Relaxed structures from a DFT study of the Σ3 (110)/(114)[1-10] asymmetric tilt grain boundary in fluorite CoSi2

They can include metastable forms and reference structures, such as a clean host or a free molecule. Learned potentials proposed many of the starting structures, and made any amorphous part.

One form of the boundary (45 Co and 90 Si atoms), relaxed in r2SCAN:
135
Lattice="3.7587 0 0 0 15.9466 -0.0045 -1.8793 4.9843 28.5623" pbc="T T T"
Si 0.94 5.254 0.925
Co 2.819 6.596 0.904
Si 0.94 7.918 0.893
Si 0.94 10.739 0.905
Co 2.819 12.064 0.931
Co 2.819 1.285 0.965
Si 0.94 2.6 0.973
Si 0.94 13.378 0.965
Si 0.94 15.93 0.99
Si 2.819 5.262 2.735
Si 2.819 7.996 2.713
Co 0.94 9.321 2.689
Co 0.94 3.942 2.843
Si 2.819 10.666 2.754
Si 2.819 13.322 2.836
Si 2.819 2.584 2.902
Co 0.94 14.652 2.935
Si 2.819 15.971 2.954
Si 0.94 8.021 4.536
Si 0.94 10.606 4.522
Si 0.94 5.336 4.586
Co 2.819 6.651 4.593
Si 0.94 2.58 4.709
Co 2.819 11.978 4.668
Co 2.819 1.314 4.836
Si 0.94 13.364 4.761
Si 0.94 15.871 5.075
Si 2.819 5.522 6.379
Si 2.819 8.05 6.378
Co 0.94 9.299 6.446
Co 0.94 11.777 6.498
Si 2.819 13.205 6.493
Si 0.94 3.793 6.805
Si 2.819 1.936 7.081
Co 0.94 14.246 7.099
Si 2.819 10.592 7.181
Co 2.819 4.167 8.014
Si 0.94 16.322 7.955
Si 0.94 8.212 8.288
Co 0.94 10.456 8.648
Si 2.819 14.561 8.566
Si 2.819 6.396 8.752
Si 0.94 12.742 9.055
Co 2.819 16.738 9.169
Si 0.94 4.619 9.352
Co 0.94 6.859 9.928
Si 2.819 10.889 9.912
Si 2.819 2.938 9.972
Co 2.819 13.153 10.36
Si 0.94 17.117 10.474
Si 0.94 9.17 10.586
Si 2.819 15.362 11.063
Co 0.94 3.365 11.212
Si 2.819 7.348 11.244
Si 0.94 13.557 11.666
Co 2.819 9.567 11.817
Si 0.94 5.579 11.852
Si 2.819 11.827 12.303
Co 0.94 15.77 12.323
Si 2.819 3.826 12.438
Si 0.94 17.962 13.045
Co 2.819 6.029 13.099
Si 0.94 9.999 13.071
Co 0.94 12.243 13.576
Si 2.819 16.225 13.588
Si 2.819 8.252 13.721
Si 0.94 14.448 14.207
Co -0.94 18.435 14.277
Si 0.94 6.474 14.357
Si -0.94 12.671 14.843
Si -0.94 4.698 14.975
Co 0.94 8.68 14.988
Si 0.94 2.961 15.519
Si 0.94 10.924 15.492
Co -0.94 14.893 15.464
Si -0.94 17.097 16.126
Co 0.94 5.153 16.241
Si -0.94 9.096 16.26
Co -0.94 11.356 16.747
Si 0.94 15.343 16.711
Si 0.94 7.366 16.898
Si -0.94 13.575 17.32
Co 0.94 17.558 17.352
Si -0.94 5.561 17.501
Si 0.94 11.753 17.978
Si 0.94 3.806 18.09
Co -0.94 7.77 18.204
Co 0.94 14.064 18.635
Si -0.94 17.985 18.592
Si -0.94 10.034 18.652
Si 0.94 16.304 19.211
Co -0.94 4.185 19.395
Si 0.94 8.181 19.508
Si -0.94 14.527 19.812
Co 0.94 10.467 19.915
Si -0.94 6.362 19.998
Si 0.94 12.711 20.276
Si 0.94 4.601 20.608
Co -0.94 16.756 20.55
Si -0.94 10.331 21.383
Co 0.94 6.677 21.465
Si -0.94 18.987 21.483
Si 0.94 17.13 21.759
Si -0.94 7.718 22.07
Co 0.94 9.146 22.066
Co 0.94 11.624 22.118
Si -0.94 12.873 22.186
Si -0.94 15.401 22.184
Si 0.94 5.052 23.489
Co -0.94 19.609 23.727
Si 0.94 7.559 23.803
Co -0.94 8.945 23.896
Si 0.94 18.343 23.855
Si 0.94 10.317 24.041
Si 0.94 12.902 24.028
Co -0.94 14.272 23.971
Si 0.94 15.587 23.977
Si -0.94 4.952 25.609
Co 0.94 6.271 25.629
Si -0.94 7.601 25.728
Co 0.94 16.98 25.721
Si -0.94 18.339 25.662
Si -0.94 10.257 25.81
Si -0.94 15.661 25.829
Co 0.94 11.602 25.875
Si -0.94 12.927 25.851
Si 0.94 4.993 27.574
Si 0.94 7.545 27.598
Co -0.94 8.859 27.632
Si 0.94 15.669 27.639
Si 0.94 18.323 27.591
Co -0.94 19.638 27.598
Si 0.94 10.184 27.659
Si 0.94 13.005 27.671
Co -0.94 14.327 27.66

One form of the boundary (45 Co and 90 Si atoms), relaxed in r2SCAN:
135
Lattice="3.7587 0 0 0 15.9466 0.0007 -1.8793 4.7315 28.5889" pbc="T T T"
Co 2.819 1.308 0.905
Si 0.94 2.621 0.927
Si 0.94 5.262 0.925
Co 2.819 6.606 0.919
Si 0.94 7.943 0.907
Si 0.94 10.691 0.922
Co 2.819 12.019 0.958
Si 0.94 13.347 1.003
Si 0.94 15.931 0.999
Si 2.819 5.239 2.726
Si 2.819 7.987 2.739
Co 0.94 9.324 2.745
Co 0.94 3.905 2.839
Si 2.819 10.66 2.827
Si 2.819 13.256 2.827
Si 2.819 15.99 2.798
Si 2.819 2.57 2.893
Co 0.94 14.632 2.952
Si 0.94 5.297 4.581
Co 2.819 6.6 4.606
Si 0.94 7.986 4.557
Si 0.94 10.603 4.598
Si 0.94 2.503 4.68
Co 2.819 14.639 4.733
Co 2.819 1.211 4.817
Co 2.819 11.987 4.757
Si 0.94 13.324 4.86
Si 0.94 15.898 5.528
Si 2.819 5.458 6.384
Si 2.819 8.001 6.389
Co 0.94 9.246 6.469
Co 0.94 11.819 6.616
Si 2.819 13.286 6.641
Si 0.94 3.735 6.784
Si 2.819 1.866 7.105
Si 2.819 10.567 7.15
Si 0.94 16.092 7.942
Co 2.819 4.076 8.004
Si 0.94 8.1 8.291
Si 2.819 14.414 8.65
Co 0.94 10.326 8.665
Si 2.819 6.293 8.766
Si 0.94 12.515 9.143
Co 2.819 16.596 9.111
Si 0.94 4.508 9.354
Si 2.819 2.8 9.943
Co 0.94 6.743 9.939
Si 2.819 10.755 9.937
Co 2.819 13.042 10.393
Si 0.94 17.001 10.458
Si 0.94 9.039 10.603
Si 2.819 15.258 11.096
Co 0.94 3.229 11.194
Si 2.819 7.221 11.259
Si 0.94 13.443 11.718
Co 2.819 9.443 11.831
Si 0.94 5.444 11.853
Si 2.819 11.698 12.335
Co 0.94 15.663 12.323
Si 2.819 3.687 12.428
Co 2.819 5.891 13.108
Si 0.94 9.878 13.088
Si 0.94 17.851 13.05
Co 0.94 12.125 13.596
Si 2.819 16.109 13.598
Si 2.819 8.12 13.726
Si 0.94 14.337 14.22
Co -0.94 2.366 14.294
Si 0.94 6.342 14.368
Si -0.94 12.56 14.862
Si -0.94 4.57 14.99
Co 0.94 8.554 14.992
Si 0.94 2.829 15.538
Si 0.94 10.801 15.501
Co -0.94 14.789 15.481
Si -0.94 16.992 16.16
Co 0.94 5.017 16.266
Si -0.94 8.982 16.254
Si 0.94 15.235 16.735
Co -0.94 11.236 16.757
Si 0.94 7.237 16.871
Si -0.94 13.459 17.33
Co 0.94 17.451 17.395
Si -0.94 5.421 17.493
Si 0.94 11.64 17.986
Si 0.94 3.678 18.131
Co -0.94 7.637 18.195
Co 0.94 13.936 18.65
Si -0.94 17.88 18.646
Si -0.94 9.925 18.652
Si 0.94 16.171 19.235
Si 0.94 8.164 19.445
Co -0.94 4.084 19.478
Si -0.94 14.386 19.823
Si -0.94 6.265 19.939
Co 0.94 10.353 19.924
Si 0.94 12.579 20.298
Si 0.94 4.587 20.647
Co -0.94 16.603 20.585
Si -0.94 10.113 21.438
Si -0.94 18.813 21.484
Si 0.94 16.944 21.804
Si -0.94 7.394 21.947
Co 0.94 8.86 21.972
Co 0.94 11.433 22.12
Si -0.94 12.678 22.199
Si -0.94 15.222 22.205
Si 0.94 4.781 23.061
Si 0.94 7.355 23.729
Co -0.94 8.692 23.832
Co -0.94 19.468 23.772
Co -0.94 6.041 23.856
Si 0.94 18.176 23.909
Si 0.94 10.077 23.991
Si 0.94 12.694 24.031
Co -0.94 14.079 23.983
Si 0.94 15.383 24.008
Co 0.94 6.047 25.637
Co 0.94 16.774 25.75
Si -0.94 18.11 25.696
Si -0.94 4.689 25.791
Si -0.94 7.424 25.762
Si -0.94 10.019 25.762
Co 0.94 11.355 25.844
Si -0.94 12.692 25.849
Si -0.94 15.44 25.862
Si 0.94 4.749 27.59
Si 0.94 7.332 27.586
Co -0.94 8.66 27.63
Si 0.94 9.988 27.666
Si 0.94 12.736 27.681
Co -0.94 14.073 27.67
Si 0.94 15.417 27.664
Si 0.94 18.058 27.662
Co -0.94 19.372 27.683

One form of the boundary (45 Co and 90 Si atoms), relaxed in r2SCAN:
135
Lattice="3.7587 0 0 0 15.9466 0.0072 -1.8793 5.454 28.4425" pbc="T T T"
Co 2.819 1.324 0.949
Si 0.94 7.944 0.9
Si 0.94 10.664 0.894
Co 2.819 11.991 0.919
Si 0.94 13.319 0.941
Si 0.94 15.947 0.949
Si 0.94 2.649 0.976
Si 0.94 5.29 0.971
Co 2.819 6.622 0.956
Co 0.94 9.287 2.734
Si 2.819 5.309 2.85
Si 2.819 7.959 2.81
Si 2.819 10.634 2.765
Si 2.819 13.302 2.788
Si 2.819 15.968 2.84
Si 2.819 2.636 2.851
Co 0.94 3.977 2.873
Co 0.94 14.644 2.861
Si 0.94 10.643 4.508
Si 0.94 7.993 4.634
Si 0.94 2.665 4.715
Co 2.819 6.64 4.745
Co 2.819 12 4.663
Si 0.94 13.365 4.671
Co 2.819 1.304 4.769
Si 0.94 5.293 4.778
Si 0.94 15.905 4.807
Si 2.819 8.122 6.425
Co 0.94 9.447 6.433
Si 2.819 13.307 6.446
Co 0.94 11.935 6.497
Si 2.819 2.645 6.567
Si 2.819 5.297 6.614
Si 2.819 16.019 6.622
Co 0.94 3.94 6.748
Co 0.94 14.5 6.899
Si 2.819 10.701 7.146
Si 0.94 2.256 8.154
Si 0.94 8.388 8.284
Si 2.819 6.654 8.627
Co 0.94 10.623 8.633
Si 2.819 14.771 8.573
Co 2.819 17.178 8.839
Si 0.94 4.782 8.987
Si 0.94 12.935 8.966
Co 0.94 6.937 9.859
Si 2.819 11.094 9.868
Si 2.819 3.293 9.965
Co 2.819 13.383 10.293
Si 0.94 17.38 10.435
Si 0.94 9.336 10.557
Si 2.819 15.641 10.911
Co 0.94 3.65 11.139
Si 2.819 7.521 11.179
Si 0.94 13.782 11.59
Co 2.819 9.752 11.757
Si 0.94 5.835 11.887
Si 2.819 12.033 12.229
Co 0.94 16.036 12.182
Si 2.819 4.096 12.411
Si 0.94 10.225 13.011
Si 0.94 18.24 12.973
Co 2.819 6.291 13.113
Co 0.94 12.472 13.489
Si 2.819 16.475 13.484
Si 2.819 8.5 13.693
Si 0.94 14.695 14.077
Co -0.94 2.733 14.22
Si 0.94 6.718 14.363
Si -0.94 12.914 14.747
Si -0.94 4.939 14.956
Co 0.94 8.942 14.951
Co -0.94 15.122 15.327
Si 0.94 11.188 15.429
Si 0.94 3.174 15.467
Si -0.94 17.317 16.029
Si -0.94 9.38 16.211
Co 0.94 5.378 16.258
Si 0.94 15.578 16.553
Co -0.94 11.662 16.683
Si 0.94 7.632 16.85
Si -0.94 13.893 17.261
Co 0.94 17.763 17.301
Si -0.94 5.772 17.529
Si 0.94 12.077 17.883
Si 0.94 4.033 18.005
Co -0.94 8.031 18.147
Si -0.94 18.121 18.475
Si -0.94 10.32 18.572
Co 0.94 14.476 18.581
Si 0.94 8.478 19.474
Si 0.94 16.631 19.453
Co -0.94 4.236 19.601
Co 0.94 10.791 19.807
Si -0.94 14.76 19.813
Si -0.94 6.642 19.867
Si 0.94 13.026 20.156
Si 0.94 19.157 20.286
Si -0.94 10.712 21.294
Co 0.94 6.913 21.541
Co 0.94 17.473 21.692
Si -0.94 5.395 21.818
Si -0.94 16.117 21.826
Co 0.94 9.479 21.943
Si -0.94 18.769 21.873
Si -0.94 8.107 21.994
Co 0.94 11.966 22.007
Si -0.94 13.292 22.015
Si 0.94 5.509 23.633
Co -0.94 14.773 23.695
Si 0.94 16.121 23.662
Si 0.94 18.748 23.725
Co -0.94 20.109 23.671
Si 0.94 8.048 23.769
Co -0.94 9.413 23.777
Si 0.94 13.421 23.806
Si 0.94 10.77 23.932
Si -0.94 5.445 25.6
Co 0.94 6.769 25.579
Si -0.94 13.455 25.63
Si -0.94 16.104 25.59
Co 0.94 17.436 25.567
Si -0.94 18.777 25.589
Si -0.94 8.111 25.652
Si -0.94 10.78 25.675
Co 0.94 12.126 25.706
Si 0.94 5.467 27.491
Si 0.94 8.095 27.499
Co -0.94 9.422 27.521
Si 0.94 10.75 27.546
Si 0.94 13.469 27.54
Co -0.94 14.792 27.484
Si 0.94 16.123 27.469
Si 0.94 18.765 27.464
Co -0.94 20.09 27.491
